Relaxed structures: Im-3m Mo(110) on P42/mnm CoF2(110)

6 cells of Mo(110) on 2 of CoF2(110), with [001] along [001]; the film is strained by +0.9% and −1.9% in the plane and +0.4% along its normal. The learned potential PET-MAD placed the film on the substrate, for up to three pairs of terminations. DFT then relaxed up to 6 Å on each side of the interface, with the rest of the substrate held and the rest of the film rigid, and the same atoms of each slab alone.

The interface (Co24F48Mo36), relaxed in r2SCAN+rVV10:
108
Lattice="3.1789 0 0 0 13.1003 0 0 0 44.8" pbc="T T F"
F 0.004 6.546 6.615
F 0.004 13.096 6.615
Co 1.594 0.004 7.735
Co 1.594 6.554 7.735
F 1.594 2.069 7.761
F 1.592 4.491 7.782
F 1.594 8.619 7.761
F 1.592 11.041 7.782
Co 0.004 3.278 7.978
Co 0.004 9.829 7.978
F 0.001 0.012 9.173
F 0.001 6.562 9.173
F 0.001 3.269 9.935
F 0.001 9.819 9.935
Co 3.178 0 11.159
F 1.588 1.29 11.209
Co 1.591 3.274 11.242
F 1.589 5.258 11.203
Co 3.178 6.55 11.159
F 1.588 7.84 11.209
Co 1.591 9.824 11.242
F 1.589 11.808 11.203
F 0 3.275 12.497
F 0 9.825 12.497
F 0 0 13.198
F 0 6.55 13.198
Co 1.589 0 14.485
F 1.589 1.988 14.485
Co 0 3.275 14.485
F 1.589 4.562 14.485
Co 1.589 6.55 14.485
F 1.589 8.538 14.485
Co 0 9.825 14.485
F 1.589 11.113 14.485
F 0 0 15.772
F 0 6.55 15.772
F 0 3.275 16.473
F 0 9.825 16.473
Co 0 0 17.76
F 1.589 1.287 17.76
Co 1.589 3.275 17.76
F 1.589 5.263 17.76
Co 0 6.55 17.76
F 1.589 7.837 17.76
Co 1.589 9.825 17.76
F 1.589 11.813 17.76
F 0 3.275 19.047
F 0 9.825 19.047
F 0 0 19.748
F 0 6.55 19.748
F 1.58 2.013 20.96
Co 3.175 3.295 20.969
F 1.598 8.563 20.958
Co 0.004 9.844 20.969
Co 1.564 0.033 21.146
F 1.592 4.58 21.108
Co 1.615 6.583 21.146
F 1.587 11.13 21.105
F 3.127 0.122 22.461
F 0.052 6.672 22.462
F 0 3.037 22.919
F 3.178 9.586 22.919
Co 1.594 3.253 24.06
F 1.722 5.205 24.099
Co 1.584 9.803 24.059
F 1.457 11.755 24.096
F 1.447 1.333 24.635
F 1.733 7.884 24.638
Co 0.171 6.447 24.69
Co 3.009 12.998 24.685
F 0.02 3.507 25.391
F 3.157 10.058 25.39
Mo 0.967 0.424 27.048
Mo 2.206 6.975 27.047
Mo 0.633 4.92 27.119
Mo 2.541 11.47 27.12
Mo 2.499 2.591 27.288
Mo 0.675 9.142 27.287
Mo 0.816 2.638 29.321
Mo 2.348 4.859 29.298
Mo 0.751 7.005 29.35
Mo 2.357 9.188 29.32
Mo 0.825 11.409 29.299
Mo 2.423 0.455 29.351
Mo 0.804 0.467 31.564
Mo 2.395 2.655 31.573
Mo 0.775 4.827 31.563
Mo 2.369 7.017 31.564
Mo 0.778 9.205 31.573
Mo 2.398 11.378 31.563
Mo 2.381 0.467 33.811
Mo 0.792 2.65 33.811
Mo 2.381 4.834 33.811
Mo 0.792 7.017 33.811
Mo 2.381 9.201 33.811
Mo 0.792 11.384 33.811
Mo 0.794 0.466 36.042
Mo 2.384 2.65 36.042
Mo 0.794 4.833 36.042
Mo 2.384 7.017 36.042
Mo 0.794 9.2 36.042
Mo 2.384 11.383 36.042
Mo 2.385 0.463 38.189
Mo 0.796 2.647 38.189
Mo 2.385 4.83 38.189
Mo 0.796 7.013 38.189
Mo 2.385 9.197 38.189
Mo 0.796 11.38 38.189

The strained slab of Im-3m Mo(110) alone (Mo36), relaxed in r2SCAN+rVV10:
36
Lattice="3.1789 0 0 0 13.1003 0 0 0 24" pbc="T T F"
Mo 0.788 0.476 6.501
Mo 2.377 2.66 6.501
Mo 0.788 4.843 6.501
Mo 2.377 7.026 6.501
Mo 0.788 9.21 6.501
Mo 2.377 11.393 6.501
Mo 2.377 0.476 8.627
Mo 0.787 2.66 8.627
Mo 2.377 4.843 8.627
Mo 0.787 7.027 8.627
Mo 2.377 9.21 8.627
Mo 0.787 11.393 8.627
Mo 0.787 0.476 10.865
Mo 2.377 2.66 10.865
Mo 0.787 4.843 10.865
Mo 2.377 7.026 10.865
Mo 0.787 9.21 10.865
Mo 2.377 11.393 10.865
Mo 2.377 0.477 13.111
Mo 0.787 2.66 13.111
Mo 2.377 4.843 13.111
Mo 0.787 7.027 13.111
Mo 2.377 9.21 13.111
Mo 0.787 11.393 13.111
Mo 0.79 0.476 15.342
Mo 2.379 2.659 15.342
Mo 0.79 4.843 15.342
Mo 2.379 7.026 15.342
Mo 0.79 9.209 15.342
Mo 2.379 11.393 15.342
Mo 2.381 0.473 17.489
Mo 0.791 2.656 17.489
Mo 2.381 4.84 17.489
Mo 0.791 7.023 17.489
Mo 2.381 9.206 17.489
Mo 0.791 11.39 17.489
